Relaxed surfaces of MnTi3O8 (P2/m)

Miller indices refer to the conventional cell with roughly a = 4.5 Å, b = 2.9 Å, c = 9.1 Å, beta = 90.3°. A slab's termination, or an adsorbate's site, needn't be the most stable one. Unless it was free, the lattice is the bulk crystal's, which may come from another functional.

A (10-2) slab (4 Mn, 32 O and 12 Ti atoms), relaxed in r2SCAN+U:
48
Lattice="2.9473 0 0 0 12.8316 0 0 0 26.9088" pbc="T T F"
O 1.474 3.232 7.275
O 1.474 9.607 7.328
Ti 0 3.204 8.339
O 0 1.173 8.403
Mn 0 9.621 8.417
O 0 11.561 8.436
O 0 5.253 8.464
O 0 7.683 8.488
Ti 1.474 6.462 8.813
Ti 1.474 12.784 8.761
O 1.474 3.215 9.824
O 1.474 9.622 9.773
O 1.474 0.003 10.562
O 1.474 6.418 10.634
Ti 1.474 9.599 11.608
Ti 1.474 3.252 11.662
O 0 1.969 11.831
O 0 4.526 11.847
O 0 8.319 11.807
O 0 10.864 11.788
Mn 0 6.424 11.93
Ti 0 0.015 11.973
O 1.474 6.435 13.081
O 1.474 12.82 13.12
O 1.474 3.191 13.827
O 1.474 9.637 13.789
Ti 0 9.61 14.936
Mn 0 3.202 14.979
O 0 1.306 15.102
O 0 5.1 15.062
O 0 7.657 15.077
O 0 11.594 15.121
Ti 1.474 6.374 15.247
Ti 1.474 0.027 15.301
O 1.474 3.207 16.274
O 1.474 9.622 16.347
O 1.474 0.004 17.135
O 1.474 6.41 17.085
Ti 1.474 3.164 18.096
Ti 1.474 9.673 18.148
O 0 1.943 18.421
O 0 4.373 18.445
Mn 0 0.004 18.492
O 0 8.453 18.505
O 0 10.897 18.472
Ti 0 6.421 18.569
O 1.474 0.019 19.581
O 1.474 6.394 19.634

A (102) slab (4 Mn, 32 O and 12 Ti atoms), relaxed in r2SCAN+U:
48
Lattice="2.9473 0 0 0 12.8967 0 0 0 26.9473" pbc="T T F"
O 0 3.295 7.291
O 0 9.602 7.42
Ti 1.474 3.242 8.357
O 1.474 1.228 8.453
O 1.474 5.264 8.543
Ti 1.474 9.65 8.492
O 1.474 11.691 8.472
O 1.474 7.612 8.563
Ti 0 -0.001 8.818
Mn 0 6.443 8.785
O 0 3.21 9.837
O 0 9.695 9.922
O 0 6.453 10.555
O 0 12.888 10.624
Ti 0 3.23 11.653
Mn 0 9.69 11.727
O 1.474 8.467 11.812
O 1.474 10.919 11.822
O 1.474 1.932 11.857
O 1.474 4.489 11.853
Ti 1.474 6.487 11.933
Ti 1.474 12.885 12.019
O 0 6.494 13.08
O 0 12.862 13.195
O 0 9.707 13.754
O 0 3.179 13.869
Ti 1.474 9.685 14.929
Ti 1.474 3.186 15.016
O 1.474 1.205 15.137
O 1.474 5.184 15.097
O 1.474 7.741 15.092
O 1.474 11.65 15.127
Mn 0 12.88 15.221
Ti 0 6.443 15.295
O 0 9.681 16.325
O 0 3.22 16.394
O 0 12.875 17.027
O 0 6.462 17.112
Ti 0 9.674 18.13
Mn 0 3.23 18.164
O 1.474 2.061 18.385
O 1.474 4.409 18.406
Ti 1.474 0.024 18.457
O 1.474 8.445 18.496
O 1.474 10.879 18.476
Ti 1.474 6.431 18.591
O 0 0.071 19.529
O 0 6.378 19.657

A (12-2) slab (8 Mn, 64 O and 24 Ti atoms), relaxed in r2SCAN+U:
96
Lattice="9.5624 0 0 0.9521 9.5139 0 0 0 25.7525" pbc="T T F"
O 3.689 3.369 7.391
O 9.149 8.277 7.471
O 6.533 3.495 8.038
O 8.369 1.378 8.137
O 4.081 6.118 8.069
Ti 4.968 4.49 8.227
O 2.147 8.149 8.171
Mn 10.379 9.403 8.33
Ti 2.596 2.431 8.498
Ti 8.057 7.22 8.451
O 9.307 4.105 8.732
O 4.923 8.787 8.694
O 1.256 1.131 8.916
O 6.614 5.992 8.893
Ti 7.89 2.835 9.085
Ti 3.523 7.503 9.124
O 3.892 1.859 9.598
O 2.179 3.767 9.636
O 9.286 6.607 9.621
O 7.546 8.508 9.594
Ti 5.087 0.272 9.68
Mn 0.861 5.108 9.711
O 4.831 4.357 10.064
O 10.126 9.19 10.102
O 6.495 1.602 10.292
O 2.22 6.291 10.37
Ti 6.238 5.642 10.7
Mn 0.914 0.831 10.844
O 9.218 2.232 10.802
O 7.48 4.136 10.78
O 4.83 7 10.8
O 3.1 8.923 10.823
Ti 3.541 3.243 11.11
Ti 8.832 7.947 11.124
O 4.819 0.023 11.433
O 0.558 4.856 11.448
O 2.191 1.971 11.692
O 7.467 6.763 11.682
Ti 8.682 3.494 12.024
Ti 4.311 8.265 12.032
Ti 6.261 1.339 12.112
Mn 1.872 6.018 12.212
O 4.828 2.696 12.284
O 3.111 4.589 12.283
O 10.178 7.431 12.264
O 8.459 9.334 12.261
O 0.536 0.507 12.689
O 5.765 5.202 12.721
O 7.455 2.435 13.034
O 3.122 7.13 13.066
O 3.042 0.206 13.49
Mn 1.785 1.619 13.542
O 0.546 3.048 13.471
O 8.392 4.942 13.471
O 5.713 7.817 13.494
Ti 6.959 6.298 13.642
Ti 4.538 4.143 13.73
Ti 9.86 8.886 13.722
O 5.753 0.874 14.073
O 1.467 5.666 14.062
O 3.1 2.781 14.307
O 8.4 7.614 14.321
Ti 9.679 4.394 14.644
Ti 5.34 9.204 14.63
Mn 2.744 6.806 14.91
O 1.509 8.228 14.932
O 8.39 0.637 14.954
O 5.739 3.501 14.975
O 4.002 5.405 14.952
Ti 6.982 1.995 15.054
O 1.438 1.346 15.384
O 6.725 6.036 15.463
O 8.388 3.28 15.691
O 4.046 7.961 15.653
Mn 2.796 2.529 16.043
O 3.933 1.03 16.134
O 1.478 3.87 16.119
Ti 8.133 7.365 16.074
O 9.328 5.778 16.156
O 6.626 8.643 16.16
Ti 0.133 0.133 16.631
Ti 5.329 4.801 16.669
O 2.401 6.505 16.838
O 6.606 1.645 16.862
O 3.912 3.531 17.023
O 9.249 8.363 17.061
Ti 5.163 0.417 17.303
Ti 1.061 5.206 17.255
Mn 3.793 7.747 17.424
Ti 8.251 3.147 17.527
O 4.85 6.258 17.618
O 2.462 9.001 17.584
O 9.139 1.52 17.685
O 6.686 4.142 17.715
O 5.023 8.873 18.283
O 9.53 4.269 18.363
